Relaxed structures: amorphous Pb50Bi15Te35 oxide

A learned potential made each cell by melting and quenching, and DFT then relaxed it at 0 K.

A cell of the glass, with its volume free (Bi6O57Pb20Te14), relaxed in r2SCAN+rVV10:
97
Lattice="12.2719 0 0 0 12.2719 0 0 0 12.2719" pbc="T T T"
Te 3.574 12.094 0.022
O 11.109 7.216 0.347
O 0.305 4.085 0.459
O 1.617 6.982 0.475
O 2.263 1.1 0.587
Pb 6.668 4.491 0.552
Te 10.526 1.672 0.654
Te 9.277 6.734 0.731
O 9.247 3.021 0.768
O 6.967 6.773 0.848
Pb 2.724 3.327 0.893
O 6.488 9.447 1.111
Pb 3.605 7.069 1.346
O 8.896 8.23 1.897
O 2.603 9.102 1.904
Pb 0.274 7.805 2.081
O 4.631 2.935 2.286
O 10.35 0.948 2.413
Te 6.077 1.653 2.479
Te 6.984 8.275 2.486
Bi 9.148 11.216 2.548
Pb 12.057 3.961 2.564
O 1.789 2.885 2.943
O 1.254 5.842 3.048
O 10.625 6.284 2.995
Te 3.097 10.485 3.06
O 7.708 0.302 3.389
O 4.833 9.914 3.355
O 7.664 9.747 3.544
O 4.91 0.63 3.591
O 6.793 2.788 3.805
O 7.981 6.073 3.86
Pb 9.11 2.197 4.191
Pb 3.438 2.582 4.311
O 10.113 11.19 4.383
Te 9.707 6.116 4.623
O 2.235 9.923 4.647
Pb 6.047 5.152 4.7
Pb 6.254 11.085 4.693
Te 0.33 0.495 4.8
Te 1.549 5.598 4.911
Pb 11.446 9.416 4.912
O 3.092 6.627 5.058
O 11.598 1.955 5.348
O 9.683 7.852 5.297
O 2.018 1.015 5.522
O 0.325 6.811 5.587
O 4.667 8.954 6.045
O 7.122 3.99 6.249
O 12.116 11.577 6.177
O 8.647 1.293 6.261
Bi 2.533 8.522 6.381
Bi 6.602 1.829 6.678
O 6.054 6.512 6.682
Pb 3.733 11.829 6.788
Pb 8.932 11.318 6.961
O 11.508 9.177 7.193
Te 5.625 8.143 7.513
Pb 10.739 2.208 7.644
Pb 2.153 2.839 7.71
O 2.251 10.448 7.683
O 6.845 12.039 7.837
Te 10.698 7.617 7.92
O 3.998 1.554 8.009
O 3.887 7.737 8.216
O 0.63 1.355 8.347
Bi 7.087 4.867 8.278
Pb 0.176 11.25 8.37
O 9.166 8.518 8.528
O 4.797 10.438 8.527
O 10.054 0.192 8.561
O 6.944 2.638 8.6
O 4.852 4.515 8.79
O 9.613 4.842 8.813
O 5.93 6.776 9.607
O 11.539 7.815 9.598
Te 5.97 11.498 9.586
Bi 4.734 2.536 9.859
Pb 3.037 9.622 9.909
O 2.553 2.944 10.013
O 7.46 10.42 9.992
Pb 8.575 0.913 10.145
Te 4.27 6 10.113
O 10.21 2.592 10.323
Pb 9.953 9.321 10.526
Te 9.663 4.382 10.614
O 2.682 11.969 10.602
Pb 0.976 1.501 10.693
O 7.785 4.278 10.808
O 4.968 10.43 11.095
Pb 0.432 5.842 11.331
O 8.8 7.593 11.378
Bi 6.38 8.539 11.376
O 4.856 4.802 11.487
O 4.325 7.582 11.513
O 4.872 1.094 11.954
O 9.597 0.249 12.127

A cell of the glass, with its volume free (Bi6O57Pb20Te14), relaxed in r2SCAN+rVV10:
97
Lattice="12.309 0 0 0 12.309 0 0 0 12.309" pbc="T T T"
Pb 9.27 0.95 0.262
Te 4.27 8.01 0.497
O 0.442 9.369 0.582
Pb 10.492 9.931 0.773
Pb 1.938 11.072 0.808
O 10.365 4.166 0.878
O 7.25 2.633 1.026
O 3.769 9.729 1.054
O 11.299 0.22 1.575
O 4.602 2.03 1.666
O 6.217 11.785 1.671
Te 0.793 6.65 1.883
O 0.996 4.752 2.016
O 11.218 6.856 2.101
O 4.208 7.206 2.171
Pb 4.222 4.683 2.344
Te 6.275 1.919 2.501
Pb 9.562 3.619 2.924
O 11.977 2.566 2.958
O 1.724 10.78 3.24
O 8.85 5.843 3.286
O 9.018 8.424 3.318
Te 11.653 0.684 3.361
Te 2.88 1.253 3.433
O 6.001 3.567 3.435
O 11.177 10.536 3.565
O 3.082 3.126 3.782
Pb 5.833 10.599 3.764
O 8.119 11.044 3.881
O 4.56 0.646 4.036
O 1.186 6.425 3.957
Te 10.291 6.787 4.034
Te 0.454 9.618 3.965
O 9.99 1.028 4.16
Bi 0.74 4.202 4.175
O 11.009 4.891 4.321
O 4.134 5.546 4.396
Pb 3.186 7.491 4.52
Te 9.029 9.643 4.774
O 2.057 1.044 5.102
Pb 7.139 6.406 5.317
O 7.314 8.936 5.408
Bi 7.962 0.586 5.632
Pb 4.448 3.748 5.642
O 9.285 6.791 5.812
O 0.528 10.09 5.789
O 6.207 11.618 5.892
Pb 3.617 11.771 6.161
O 9.063 11.372 6.565
O 2.346 4.114 6.843
Pb 11.238 12.061 6.84
O 3.057 7.047 6.86
O 4.466 9.417 7.213
O 7.492 4.896 7.334
Pb 6.699 9.948 7.381
O 3.863 1.309 7.459
O 6.014 7.273 7.502
Pb 10.479 6.02 7.586
O 7.986 1.386 7.753
Pb 0.888 9.176 7.842
Pb 1.78 1.817 7.87
Te 4.281 7.725 8.111
O 11.237 7.985 8.06
O 2.061 11.4 8.097
Te 2.321 5.077 8.475
Pb 5.588 2.377 8.563
O 10.706 0.931 8.74
O 4.148 5.445 8.703
O 11.61 10.653 8.677
O 8.783 6.778 8.936
Te 7.204 5.749 8.953
O 6.073 0.215 9.171
Te 7.942 0.174 9.304
Pb 9.816 9.21 9.278
Bi 9.869 2.992 9.44
O 2.208 3.52 9.518
Te 3.199 11.412 9.629
O 2.515 0.803 10.062
O 7.977 4.351 10.099
Bi 11.861 12.284 10.249
O 8.334 1.71 10.374
O 10.981 4.727 10.537
O 2.041 10.37 10.7
O 5.189 2.79 10.8
O 10.953 2.059 11.147
Bi 0.661 8.136 11.147
O 10.79 8.423 11.171
O 10.268 11.449 11.331
O 7.425 11.886 11.491
Pb 3.402 2.101 11.784
O 4.399 12.216 11.778
Pb 6.443 4.154 11.887
Pb 9.923 6.179 12.029
O 2.721 7.354 12.024
Bi 12.085 3.728 12.087
O 0.149 6.294 12.263
Te 5.874 11.153 12.255

A cell of the glass, with its volume free (Bi6O57Pb20Te14), relaxed in r2SCAN+rVV10:
97
Lattice="12.1918 0 0 0 12.1918 0 0 0 12.1918" pbc="T T T"
Bi 7.301 10.225 0.047
O 6.259 3.715 0.069
O 1.675 11.778 0.142
O 10.549 2.231 0.331
Pb 11.561 4.386 0.415
Pb 10.779 11.224 0.353
O 0.007 9.178 0.51
O 8.538 0.305 0.678
O 10.971 6.796 1.182
O 2.178 7.321 1.158
O 7.923 5.941 1.488
Pb 4.188 8.284 1.498
Te 4.231 3.015 1.957
Bi 9.163 7.559 2.042
Te 1.523 11.71 2.012
O 0.515 1.753 2.144
Bi 0.519 7.918 2.244
O 2.463 10.024 2.185
O 3.021 0.575 2.371
Pb 7.477 3.926 2.44
O 10.663 3.902 2.513
O 5.237 4.51 2.517
O 10.244 10.778 2.583
O 5.357 1.762 2.799
Te 10.994 2.006 2.823
O 0.779 5.516 2.929
Pb 4.898 11.537 3.015
O 2.897 3.361 3.228
Te 8.6 11.295 3.349
Te 2.459 5.553 3.873
O 9.905 6.882 3.879
O 4.323 8.771 3.972
Te 5.959 6.379 4.4
O 9.222 0.398 4.548
Pb 11.379 4.981 4.483
O 8.446 9.753 4.451
O 11.652 2.494 4.552
O 7.091 4.892 4.559
O 1.88 7.179 4.724
Pb 1.919 1.994 4.835
O 6.35 12.151 4.805
Te 2.882 9.534 4.886
O 3.616 11.281 4.9
Te 6.28 1.804 5.123
O 1.816 4.478 5.304
O 7.01 7.388 5.624
O 4.629 5.96 5.674
Pb 9.268 8.013 5.678
O 4.543 1.875 5.822
Pb 6.22 9.975 6.323
Pb 10.322 11.359 6.359
Pb 9.323 2.727 6.55
O 3.545 9.08 6.624
O 7.19 1.824 6.823
Pb 2.769 6.912 7.02
O 1.597 2.257 7.339
O 8.338 10.818 7.508
O 10.267 1.047 7.551
Pb 4.387 3.544 7.618
O 11.139 8.86 7.593
O 0.39 11.317 7.679
Pb 6.571 6.224 7.83
Bi 3.547 0.043 7.922
Te 0.814 3.853 7.888
O 5.527 11.433 8.011
Te 0.556 9.543 8.22
O 6.663 8.428 8.284
O 9.04 3.684 8.627
Bi 7.352 0.266 8.718
O 2.349 4.568 8.69
O 4.32 6.618 8.876
O 4.292 1.753 8.959
O 8.628 6.429 9.083
Pb 8.664 9.145 9.122
Pb 11.628 0.905 9.345
Te 9.984 5.134 9.296
O 12.056 3.269 9.408
O 5.911 4.032 9.513
O 3.124 11.196 9.733
O 1.803 7.272 9.978
Bi 5.255 9.099 9.993
O 0.031 9.805 10.035
O 7.115 10.728 10.19
O 9.45 0.771 10.342
Te 3.238 6.16 10.389
O 6.498 1.369 10.754
Te 5.316 2.837 10.825
O 9.671 4.901 11.147
Pb 11.001 7.999 11.199
O 6.889 8.343 11.267
O 4.303 7.386 11.377
Pb 1.935 9.433 11.416
Pb 3.908 0.016 11.525
Pb 7.172 5.842 11.472
Te 8.821 1.816 11.777
O 9.447 9.514 11.934
O 4.922 10.236 12.044

A cell of the glass, with its volume free (Bi6O57Pb20Te14), relaxed in r2SCAN+rVV10:
97
Lattice="12.2098 0 0 0 12.2098 0 0 0 12.2098" pbc="T T T"
O 5.869 5.327 0.071
O 2.975 3.777 0.161
Pb 6.902 7.536 0.182
O 2.758 1.162 0.326
Te 6.739 1.15 0.269
O 1.868 10.713 0.52
O 0.095 7.019 0.63
O 9.195 7.956 0.623
Te 3.436 11.677 0.866
O 8.25 0.442 1.268
O 11.5 12.011 1.412
Pb 10.119 1.643 1.699
O 5.61 1.664 1.66
Bi 3.117 2.719 2.006
Te 6.504 4.534 1.976
Pb 9.934 5.978 2.041
O 7.394 6.233 1.999
Te 1.056 7.632 2.144
O 2.39 6.297 2.181
Pb 9.012 9.49 2.337
O 1.059 3.12 2.444
O 4.677 4.696 2.555
O 2.925 12.118 2.659
Bi 0.471 11.044 2.845
Pb 5.248 9.51 3.132
O 11.152 9.541 3.207
O 12.094 6.773 3.362
O 5.255 7.35 3.608
O 9.305 7.486 3.552
O 10.55 4.142 3.671
O 9.092 1.758 3.795
O 7.091 4.575 3.903
Bi 0.565 4.221 4.135
Bi 3.631 6.195 4.146
O 11.751 0.213 4.21
O 2.415 8.203 4.163
O 7.147 9.365 4.215
Pb 7.334 6.89 4.651
Pb 3.768 0.304 4.832
Pb 9.034 11.836 4.834
Pb 5.929 2.938 4.873
Pb 11.009 8.132 4.948
Te 9.899 2.894 5.108
O 2.508 3.153 5.136
O 4.489 10.382 5.075
O 11.816 2.632 5.248
O 1.834 11.922 5.871
Te 2.47 8.893 5.967
Te 12.153 0.386 6.059
O 4.745 4.524 6.079
O 10.022 1.116 6.153
O 7.135 12.071 6.165
O 3.928 7.741 6.319
O 11.429 10.813 6.325
Pb 6.225 9.823 6.391
O 7.393 2.656 6.605
O 0.993 7.831 6.558
Te 3.17 3.584 6.845
O 5.001 1.384 7.107
O 2.416 5.303 7.071
O 11.336 4.406 7.547
Te 6.784 1.123 7.568
Pb 9.025 4.891 7.622
O 7.069 7.182 7.693
O 1.371 2.674 7.961
Pb 4.582 6.378 8.102
Pb 0.724 6.306 8.254
Pb 2.64 12.085 8.266
Te 11.751 2.749 8.406
O 2.663 9.759 8.37
Bi 11.43 10.172 8.463
O 5.656 11.25 8.486
O 9.749 7.137 8.577
O 9.573 11.484 8.809
Te 8.102 7.897 9.048
O 0.466 11.758 8.953
O 9.13 3.525 9.279
O 2.709 7.143 9.374
O 0.592 8.808 9.936
O 5.039 8.833 9.904
O 4.006 4.572 9.961
Te 2.49 8.892 10.044
O 12.064 3.364 10.155
Te 5.52 10.614 10.224
Pb 6.472 4.034 10.35
O 7.725 6.677 10.438
Bi 3.275 2.649 10.56
O 3.833 11.368 10.645
Te 9.299 11.685 10.651
O 5.284 2.164 10.919
O 10.251 1.048 11.017
O 10.722 10.489 11.054
Pb 10.013 3.558 11.196
Pb 10.881 7.871 11.282
Pb 0.338 0.073 11.516
Pb 3.624 5.852 11.885
O 7.701 2.721 11.989

A cell of the glass, with its volume free (Bi6O57Pb20Te14), relaxed in r2SCAN+rVV10:
97
Lattice="12.1897 0 0 0 12.1897 0 0 0 12.1897" pbc="T T T"
Bi 3.328 9.505 0.038
Pb 0.694 4.292 0.43
O 10.115 4.392 0.422
O 11.796 7.976 0.502
O 5.137 4.662 0.7
Pb 2.545 1.523 1.052
O 0.24 2.242 1.144
O 5.386 1.229 1.394
O 4.003 11.189 1.351
O 6.896 11.191 1.457
O 2.64 3.899 1.565
Te 6.505 2.761 1.71
Pb 6.74 8.373 1.724
Te 3.809 5.493 1.79
O 9.706 6.832 1.905
O 7.854 4.831 2.032
Te 9.754 4.981 2.176
O 0.1 5.664 2.233
O 8.043 1.839 2.343
Te 12.133 7.556 2.322
O 1.739 8.059 2.322
O 5.387 6.742 2.505
Pb 9.018 11.616 2.487
Te 5.393 11.547 2.566
O 2.013 1.159 3.238
Pb 11.915 1.173 3.214
O 5.457 9.666 3.151
O 11.884 10.807 3.401
O 4.08 4.813 3.557
Pb 2.461 10.001 3.887
Bi 6.303 5.547 4.08
O 7.405 7.481 4.142
O 9.175 9.904 4.122
O 8.028 0.111 4.425
O 10.094 2.745 4.352
Pb 2.471 2.819 4.58
Pb 7.958 2.305 4.712
Te 11.39 9.876 4.926
Te 9.092 7.208 5.157
O 3.326 8.363 5.26
Pb 5.539 8.782 5.401
O 0.209 2.362 5.602
O 5.316 6.516 5.705
O 0.942 10.081 5.716
O 3.63 11.013 5.748
O 8.314 5.617 5.819
Te 10.939 3.543 5.919
Pb 3.123 6.27 5.855
Bi 8.464 10.788 5.901
O 3.798 1.598 6.115
O 10.594 11.222 6.05
Te 4.922 0.074 6.397
O 8.57 8.489 6.463
O 10.645 6.782 6.769
O 9.619 2.557 6.938
O 6.13 1.724 7.3
Te 5.075 3.299 7.275
Pb 2.459 9.751 7.467
O 11.914 3.837 7.914
Te 11.049 8.229 7.884
Pb 7.35 6.2 8.048
O 4.038 6.014 8.093
Te 1.669 3.615 8.212
O 0.653 7.754 8.203
O 4.601 11.726 8.16
O 6.484 4.111 8.264
Pb 11.943 0.695 8.412
O 1.658 11.678 8.441
O 3.921 2.991 8.718
Bi 8.439 2.7 8.824
O 8.793 4.777 9.147
O 1.329 2.114 9.297
O 10.27 7.617 9.483
O 1.708 4.893 9.553
Bi 3.07 0.254 9.78
Pb 10.909 4.828 9.83
Pb 5.599 8.949 9.833
Te 4.019 5.784 9.941
Bi 9.207 10.919 9.988
O 10.265 2.676 10.058
O 5.818 6.402 10.185
O 3.234 7.485 10.387
O 0.447 9.629 10.433
Pb 0.9 7.339 10.471
O 3.963 10.513 10.482
O 7.339 10.167 10.645
O 11.34 12.152 10.623
O 8.441 0.533 10.725
Pb 6.333 12.142 11.387
O 1.749 11.781 11.578
Te 0.036 10.885 11.749
Pb 7.175 5.213 11.839
O 10.033 10.148 11.772
Pb 9.654 7.93 11.852
Pb 10.036 1.819 12.08
O 7.125 2.883 12.118
O 5.265 8.738 12.133

A cell of the glass, with its volume free (Bi6O57Pb20Te14), relaxed in r2SCAN+rVV10:
97
Lattice="12.2248 0 0 0 12.2248 0 0 0 12.2248" pbc="T T T"
Pb 1.561 6.917 0.005
O 10.537 0.837 0.125
Pb 8.552 9.003 0.178
O 10.006 6.959 0.393
Pb 5.77 2.716 0.489
O 3.825 3.996 0.586
Te 2.6 0.951 0.692
Bi 5.005 7.994 0.655
O 5.735 10.093 0.845
Te 8.812 0.721 0.91
Pb 0.165 3.617 0.885
Pb 11.605 10.605 1.026
O 6.225 0.448 1.286
O 3.272 6.616 1.417
O 0.143 8.305 1.419
O 0.164 5.58 1.892
O 5.64 5.793 2.001
Te 10.883 7.307 2.043
O 9.449 11.679 2.121
O 3.303 12.087 2.083
Te 3.97 4.914 2.229
O 9.985 9.083 2.159
O 4.506 8.746 2.649
Bi 5.237 11.312 2.748
O 5.181 3.245 2.778
Pb 7.47 4.863 3.047
Pb 0.558 0.851 3.486
Te 2.987 8.373 3.724
O 8.329 6.84 3.995
O 10.191 4.861 4.117
Pb 9.362 10.441 4.052
O 7.353 11.645 4.145
Pb 0.358 5.185 4.224
O 0.083 2.866 4.387
O 3.545 6.84 4.623
O 5.041 0.628 4.731
O 11.08 12.166 4.752
O 6.3 4.868 4.941
O 11.061 7.324 4.886
O 3.599 9.678 4.922
O 7.103 2.206 5.045
Bi 5.101 3.069 4.995
O 1.718 0.583 5.28
Te 9.579 6.24 5.3
Pb 10.265 2.811 5.477
Te 6.69 0.421 5.618
Pb 5.656 6.834 5.82
Bi 1.582 2.332 6.463
O 0.878 8.761 6.547
O 11.083 4.653 6.573
Te 11.399 11.92 6.642
Pb 2.556 10.66 6.659
Te 11.221 8.863 6.795
O 11.826 1.664 7.023
O 9.617 12.122 7.078
O 5.323 2.09 7.277
O 4.57 5.817 7.431
Pb 2.26 6.818 7.522
O 4.823 11.601 7.458
O 2.631 1.115 7.957
O 3.481 8.91 8.043
Pb 6.063 9.494 8.083
O 7.102 7.065 8.182
Te 4.508 0.902 8.497
O 12.213 6.656 8.503
O 1.434 3.839 8.635
O 11.224 9.786 8.569
Bi 11.383 4.787 8.667
Te 7.435 2.499 9.026
Te 8.649 7.453 9.188
O 6.759 0.757 9.317
O 9.282 5.509 9.398
O 8.026 9.506 9.416
Pb 5.341 5.932 9.463
Pb 9.466 11.176 9.633
O 6.154 3.511 9.912
O 2.991 7.084 9.857
Pb 1.373 11.736 9.881
Te 3.312 8.986 9.984
O 1.429 9.358 9.993
O 3.505 10.914 9.998
O 5.227 8.821 10.1
Te 2.392 3.578 10.233
Pb 11.697 8.216 10.201
Pb 10.871 2.011 10.454
O 8.62 2.445 10.51
O 1.62 1.988 10.867
O 7.863 7.188 10.865
O 1.296 4.635 11.321
O 10.421 9.945 11.458
Pb 8.799 4.99 11.633
Bi 5.854 11.606 11.586
O 10.772 3.867 11.682
O 8.132 11.734 11.848
O 4.183 1.087 11.864
O 3.245 8.81 11.931
O 1.625 11.783 12.15
